Relaxed structures from a DFT study of cleavage through a sheet of Be on Al sites in the (10-10) plane of AlN (P63mc); wurtzite structure, 1.62 Be per nm² or 1 per 4 primitive cells of the plane, neutral cell, cut between atomic planes 1.79 Å apart, with Al and N outermost on both sides

They can include metastable forms, forms that only their symmetry keeps from distorting, and reference structures, such as a clean host or a free molecule. Many lattices were held, and may come from another functional. Learned potentials proposed many of the starting structures, and made any amorphous part.

A slab (31 Al, 1 Be and 32 N atoms), relaxed in r2SCAN with the first 16 atoms held:
64
Lattice="6.2097 -4.9754 0 6.2097 4.9754 0 0 0 21.5" pbc="T T F"
N 6.209 -4.375 9.835
Al 3.104 -2.476 9.835
Al 6.209 -2.476 9.835
Al 9.314 -2.476 9.835
N 3.104 0.6 9.835
N 6.209 0.6 9.835
N 9.314 0.6 9.835
Al 6.209 2.499 9.835
Al 6.209 -4.964 11.628
N 3.104 -1.887 11.628
N 6.209 -1.887 11.628
N 9.314 -1.887 11.628
Al 3.104 0.011 11.628
Al 6.209 0.011 11.628
Al 9.314 0.011 11.628
N 6.209 3.088 11.628
N 3.104 -2.382 6.316
N 6.209 -2.382 6.316
N 9.314 -2.382 6.316
N 6.209 2.594 6.317
Al 6.209 -4.111 6.571
Al 3.104 0.865 6.571
Al 6.209 0.865 6.571
Al 9.313 0.865 6.571
Al 4.656 -1.79 7.031
Al 7.761 -1.79 7.031
Al 4.656 3.186 7.032
Al 7.761 3.186 7.032
N 1.552 0.101 7.106
N 4.656 0.101 7.105
N 7.761 0.101 7.105
N 10.866 0.101 7.106
N 4.656 -1.898 8.987
N 7.762 -1.898 8.987
Al 1.551 -0.025 9.022
Al 4.656 -0.027 9.021
Al 7.761 -0.027 9.021
Al 10.866 -0.025 9.022
N 4.657 3.079 8.99
N 7.761 3.079 8.99
Al 4.669 -2.5 12.47
Al 7.748 -2.5 12.47
N 1.552 0.593 12.472
N 4.656 0.601 12.452
N 7.762 0.601 12.452
N 10.866 0.593 12.472
Al 4.652 2.475 12.452
Al 7.766 2.475 12.452
N 4.725 -2.35 14.36
N 7.692 -2.35 14.36
Al 1.532 0.739 14.446
Al 4.634 0.66 14.396
Al 7.784 0.66 14.396
Al 10.886 0.739 14.446
N 4.641 2.559 14.377
N 7.776 2.559 14.377
Be 6.209 -1.643 14.737
Al 3.146 -1.645 14.899
Al 9.272 -1.645 14.899
N 6.209 -0.044 14.94
Al 6.209 3.324 14.876
N 6.209 -4.905 15.128
N 3.086 0.096 15.134
N 9.331 0.096 15.134

A slab (31 Al, 1 Be and 32 N atoms), relaxed in r2SCAN with the first 16 atoms held:
64
Lattice="6.2097 -4.9754 0 6.2097 4.9754 0 0 0 21.5" pbc="T T F"
N 6.209 -4.375 9.835
Al 3.104 -2.476 9.835
Al 6.209 -2.476 9.835
Al 9.314 -2.476 9.835
N 3.104 0.6 9.835
N 6.209 0.6 9.835
N 9.314 0.6 9.835
Al 6.209 2.499 9.835
Al 6.209 -4.964 11.628
N 3.104 -1.887 11.628
N 6.209 -1.887 11.628
N 9.314 -1.887 11.628
Al 3.104 0.011 11.628
Al 6.209 0.011 11.628
Al 9.314 0.011 11.628
N 6.209 3.088 11.628
N 3.104 -2.381 6.311
N 6.209 -2.381 6.311
N 9.314 -2.381 6.311
N 6.209 2.595 6.313
Al 6.209 -4.109 6.57
Al 3.104 0.867 6.57
Al 6.209 0.867 6.57
Al 9.314 0.867 6.57
Al 4.657 -1.789 7.029
Al 7.762 -1.789 7.029
Al 4.657 3.186 7.029
Al 7.762 3.186 7.029
N 1.552 0.103 7.105
N 4.657 0.103 7.105
N 7.762 0.103 7.105
N 10.866 0.103 7.105
N 4.656 -1.899 8.983
N 7.762 -1.899 8.983
Al 1.552 -0.028 9.02
Al 4.657 -0.029 9.02
Al 7.761 -0.029 9.02
Al 10.867 -0.028 9.02
N 4.657 3.077 8.985
N 7.761 3.077 8.985
Al 4.67 -2.475 12.506
Al 7.748 -2.475 12.506
N 1.553 0.603 12.488
N 4.657 0.596 12.509
N 7.761 0.596 12.509
N 10.865 0.603 12.488
Al 4.651 2.483 12.485
Al 7.768 2.483 12.485
N 4.722 -1.895 14.324
N 7.696 -1.895 14.324
Al 1.581 0.054 14.349
Al 10.837 0.054 14.349
N 4.637 3.13 14.328
N 7.781 3.13 14.328
Al 4.673 -0.01 14.395
Al 7.745 -0.01 14.395
Be 6.209 -2.6 14.771
N 6.209 -4.223 14.944
Al 3.057 2.381 14.949
Al 6.209 2.399 14.924
Al 9.362 2.381 14.949
N 3.119 0.621 15.142
N 9.299 0.621 15.142
N 6.209 0.657 15.12

A slab (31 Al, 1 Be and 32 N atoms, net moment 1 μB), relaxed in r2SCAN with the first 16 atoms held:
64
Lattice="6.2097 -4.9754 0 6.2097 4.9754 0 0 0 21.5" pbc="T T F"
N 6.209 -4.375 9.835
Al 3.104 -2.476 9.835
Al 6.209 -2.476 9.835
Al 9.314 -2.476 9.835
N 3.104 0.6 9.835
N 6.209 0.6 9.835
N 9.314 0.6 9.835
Al 6.209 2.499 9.835
Al 6.209 -4.964 11.628
N 3.104 -1.887 11.628
N 6.209 -1.887 11.628
N 9.314 -1.887 11.628
Al 3.104 0.011 11.628
Al 6.209 0.011 11.628
Al 9.314 0.011 11.628
N 6.209 3.088 11.628
N 3.103 -2.383 6.316
N 6.209 -2.384 6.315
N 9.314 -2.383 6.316
N 6.209 2.593 6.317
Al 6.209 -4.112 6.572
Al 3.104 0.864 6.571
Al 6.209 0.865 6.57
Al 9.313 0.864 6.571
Al 4.656 -1.792 7.031
Al 7.761 -1.792 7.031
Al 4.656 3.184 7.032
Al 7.761 3.184 7.032
N 1.552 0.1 7.106
N 4.657 0.1 7.105
N 7.761 0.1 7.105
N 10.866 0.1 7.106
N 4.656 -1.898 8.988
N 7.762 -1.898 8.988
Al 1.551 -0.026 9.021
Al 4.656 -0.028 9.019
Al 7.761 -0.028 9.019
Al 10.867 -0.026 9.021
N 4.657 3.079 8.992
N 7.761 3.079 8.992
Al 4.653 2.482 12.447
Al 7.764 2.482 12.447
Al 4.667 -2.511 12.465
Al 7.75 -2.511 12.465
N 1.554 0.586 12.481
N 4.66 0.6 12.466
N 7.757 0.6 12.466
N 10.863 0.586 12.481
N 4.724 -2.349 14.358
N 7.694 -2.349 14.358
Al 4.59 0.686 14.383
Al 7.828 0.686 14.383
N 4.641 2.57 14.375
N 7.776 2.57 14.375
Al 1.526 0.739 14.465
Al 10.891 0.739 14.465
Be 6.209 -1.687 14.707
Al 3.148 -1.631 14.895
Al 9.27 -1.631 14.895
N 6.209 -0.039 14.891
Al 6.209 3.352 14.867
N 6.209 -4.891 15.163
N 3.086 0.105 15.165
N 9.331 0.105 15.165

A slab (31 Al, 1 Be and 32 N atoms, net moment 1 μB), relaxed in r2SCAN with the first 16 atoms held:
64
Lattice="6.2097 -4.9754 0 6.2097 4.9754 0 0 0 21.5" pbc="T T F"
N 6.209 -4.375 9.835
Al 3.105 -2.476 9.835
Al 6.209 -2.476 9.835
Al 9.314 -2.476 9.835
N 3.105 0.6 9.835
N 6.209 0.6 9.835
N 9.314 0.6 9.835
Al 6.209 2.499 9.835
Al 6.209 -4.964 11.628
N 3.105 -1.887 11.628
N 6.209 -1.887 11.628
N 9.314 -1.887 11.628
Al 3.105 0.011 11.628
Al 6.209 0.011 11.628
Al 9.314 0.011 11.628
N 6.209 3.088 11.628
N 3.104 -2.38 6.312
N 6.209 -2.381 6.311
N 9.314 -2.38 6.312
N 6.209 2.595 6.314
Al 6.209 -4.108 6.569
Al 3.105 0.867 6.569
Al 6.209 0.867 6.571
Al 9.314 0.867 6.569
Al 4.657 -1.789 7.029
Al 7.762 -1.789 7.029
Al 4.657 3.186 7.03
Al 7.762 3.186 7.03
N 1.552 0.103 7.104
N 4.657 0.103 7.106
N 7.762 0.103 7.106
N 10.867 0.103 7.104
N 4.656 -1.899 8.985
N 7.762 -1.899 8.985
Al 1.552 -0.027 9.018
Al 4.657 -0.029 9.02
Al 7.761 -0.029 9.02
Al 10.867 -0.027 9.018
N 4.657 3.078 8.988
N 7.762 3.078 8.988
Al 4.668 -2.469 12.502
Al 7.75 -2.469 12.502
N 1.547 0.604 12.498
N 4.654 0.59 12.511
N 7.764 0.59 12.511
N 10.871 0.604 12.498
Al 4.652 2.474 12.481
Al 7.767 2.474 12.481
N 4.722 -1.894 14.324
N 7.697 -1.894 14.324
Al 1.619 0.032 14.33
Al 10.8 0.032 14.33
N 4.64 3.121 14.33
N 7.779 3.121 14.33
Al 4.681 -0.003 14.41
Al 7.738 -0.003 14.41
Be 6.209 -2.546 14.754
N 6.209 -4.22 14.904
Al 3.057 2.37 14.949
Al 6.209 2.364 14.922
Al 9.362 2.37 14.949
N 3.117 0.614 15.159
N 6.209 0.638 15.156
N 9.302 0.614 15.159

A periodic cell of the crystal with a sheet of the guest (31 Al, 1 Be and 32 N atoms), relaxed in r2SCAN with its height free:
64
Lattice="6.2097 -4.9754 0 6.2097 4.9754 0 0 0 10.734" pbc="T T T"
N 6.21 -1.919 0.83
Al 6.21 -4.928 0.887
N 3.101 -1.888 0.897
N 9.318 -1.888 0.897
Al 3.106 0.012 0.893
Al 6.21 -0.019 0.87
Al 9.314 0.012 0.893
N 6.21 3.103 0.898
Al 4.673 -2.473 1.758
Al 7.746 -2.473 1.758
N 1.557 0.6 1.79
N 4.665 0.594 1.782
N 7.754 0.594 1.782
N 10.862 0.6 1.79
Al 4.659 2.501 1.787
Al 7.76 2.501 1.787
N 4.66 -1.891 3.566
N 7.759 -1.891 3.566
Al 1.554 0.01 3.578
Al 4.66 0.007 3.574
Al 7.759 0.007 3.574
Al 10.865 0.01 3.578
N 4.656 3.085 3.581
N 7.764 3.085 3.581
N 6.21 -4.379 4.47
Al 3.112 -2.478 4.472
Al 6.21 -2.478 4.466
Al 9.308 -2.478 4.472
N 3.108 0.597 4.472
N 6.21 0.599 4.472
N 9.311 0.597 4.472
Al 6.21 2.497 4.474
Al 6.21 -4.965 6.263
N 3.114 -1.892 6.269
N 6.21 -1.888 6.255
N 9.305 -1.892 6.269
Al 3.108 0.009 6.265
Al 6.21 0.009 6.263
Al 9.312 0.009 6.265
N 6.21 3.083 6.267
N 1.554 0.599 7.149
N 10.866 0.599 7.149
Al 4.676 -2.474 7.183
Al 7.743 -2.474 7.183
N 4.659 0.595 7.164
N 7.76 0.595 7.164
Al 4.652 2.501 7.164
Al 7.768 2.501 7.164
Al 1.55 0.047 8.948
Al 10.87 0.047 8.948
N 4.71 -1.919 8.977
N 7.709 -1.919 8.977
Al 4.677 -0.016 8.957
Al 7.742 -0.016 8.957
N 4.648 3.102 8.951
N 7.771 3.102 8.951
N 6.21 -4.376 9.837
Al 3.133 -2.469 9.84
Al 9.286 -2.469 9.84
Be 6.21 -2.411 9.846
N 3.118 0.596 9.836
N 6.21 0.622 9.838
N 9.302 0.596 9.836
Al 6.21 2.52 9.841

A periodic cell of the crystal with a sheet of the guest (31 Al, 1 Be and 32 N atoms, net moment 1 μB), relaxed in r2SCAN with its height free:
64
Lattice="6.2097 -4.9754 0 6.2097 4.9754 0 0 0 10.7337" pbc="T T T"
N 6.211 -1.899 0.809
Al 6.211 -4.97 0.941
N 3.105 -1.887 0.89
N 9.318 -1.887 0.89
Al 3.105 0.008 0.889
Al 6.211 0.004 0.883
Al 9.317 0.008 0.889
N 6.211 3.082 0.899
Al 4.677 -2.471 1.746
Al 7.745 -2.471 1.746
N 1.557 0.604 1.786
N 4.66 0.597 1.779
N 7.763 0.597 1.779
N 10.866 0.604 1.786
Al 4.651 2.494 1.786
Al 7.772 2.494 1.786
N 4.665 -1.891 3.555
N 7.757 -1.891 3.555
Al 1.558 0.012 3.577
Al 4.661 0.006 3.569
Al 7.761 0.006 3.569
Al 10.865 0.012 3.577
N 4.655 3.088 3.577
N 7.767 3.088 3.577
N 6.211 -4.378 4.467
Al 3.117 -2.477 4.466
Al 6.211 -2.479 4.46
Al 9.306 -2.477 4.466
N 3.11 0.599 4.465
N 6.211 0.6 4.464
N 9.312 0.599 4.465
Al 6.211 2.498 4.467
N 6.211 -1.888 6.249
Al 6.211 -4.966 6.257
N 3.12 -1.89 6.266
N 9.302 -1.89 6.266
Al 3.111 0.009 6.253
Al 6.211 0.006 6.253
Al 9.311 0.009 6.253
N 6.211 3.086 6.261
N 1.557 0.602 7.144
N 10.865 0.602 7.144
Al 4.652 2.493 7.146
Al 7.77 2.493 7.146
Al 4.683 -2.471 7.182
Al 7.739 -2.471 7.182
N 4.66 0.596 7.151
N 7.762 0.596 7.151
Al 1.601 0 8.913
Al 4.669 0.007 8.943
Al 7.753 0.007 8.943
Al 10.822 0 8.913
N 4.638 3.078 8.941
N 7.784 3.078 8.941
N 4.727 -1.898 8.979
N 7.695 -1.898 8.979
N 6.211 -4.613 9.83
Al 3.152 -2.475 9.839
Al 9.27 -2.475 9.839
Be 6.211 -2.085 9.835
N 3.113 0.601 9.832
N 6.211 0.616 9.834
N 9.31 0.601 9.832
Al 6.211 2.51 9.833
